Relaxed point defects in CsTa3SnSb2 (C2/m)

Each is one defect in a periodic cell, named by the atoms that it adds and removes. Nearby atoms may have rearranged, and its site needn't be the most stable one. Unless it was free, the lattice is the bulk crystal's, which may come from another functional.

One interstitial O atom (Cs8OSb16Sn8Ta24), relaxed in r2SCAN+rVV10 with the lattice free:
57
Lattice="9.9866 -6.0638 -0.0707 9.9866 6.0638 -0.0706 -32.308 -0.0001 12.6445" pbc="T T T"
Ta 11.228 -3.018 1.116
Ta 6.219 -0.012 1.136
Sn 11.294 0.002 1.126
Ta 16.258 0.019 1.058
Ta 11.252 3.021 1.106
Ta 8.772 -4.536 1.226
Sn 6.299 -3.04 1.157
Ta 8.772 -1.538 1.183
Ta 13.774 -1.525 1.204
Sn 1.294 -0.004 1.243
Ta 8.746 1.524 1.198
Ta 13.772 1.49 1.201
Sn 6.35 3.127 1.215
Ta 8.805 4.549 1.225
Ta 3.752 -1.573 1.3
Ta 3.695 1.499 1.429
Sb 7.905 -0.029 3.438
Sb -0.32 -3.051 3.542
Sb 2.89 -3.077 3.537
Sb 4.686 -0.063 3.545
Sb -2.066 -0.003 3.538
Sb -5.294 -0.01 3.591
Sb -0.337 3.035 3.554
Sb 2.849 3.122 3.58
Cs -3.69 -3.054 5.023
Cs 1.315 -0.014 5.004
Cs -3.676 3.005 5.041
Cs -8.707 0.009 5.086
Cs -3.66 -0.014 7.422
Cs -8.655 -3.059 7.456
Cs -13.61 0.009 7.481
Cs -8.64 3.01 7.474
Sb -11.994 -3.029 8.943
Sb -15.18 -2.942 8.917
Sb -7.03 -0.063 8.882
Sb -20.252 -0.003 9.03
Sb -17.023 -0.01 8.977
Sb -10.249 -0.029 8.988
Sb -15.22 2.986 8.959
Sb -12.01 3.013 8.955
Ta -26.012 1.499 11.138
Ta -16.118 -1.525 11.222
Ta -16.117 1.49 11.225
Ta -21.077 -4.54 11.299
Sn -18.681 -2.937 11.281
Ta -26.069 -1.573 11.268
Ta -21.136 -1.515 11.272
Sn -23.612 -0.004 11.325
Sn -13.638 0.002 11.3
Ta -21.103 1.528 11.271
Sn -18.63 3.024 11.34
Ta -21.103 4.526 11.314
Ta -23.582 -3.043 11.39
Ta -28.536 -0.012 11.432
Ta -18.602 0.019 11.368
Ta -23.559 3.046 11.381
O -27.313 1.202 12.606
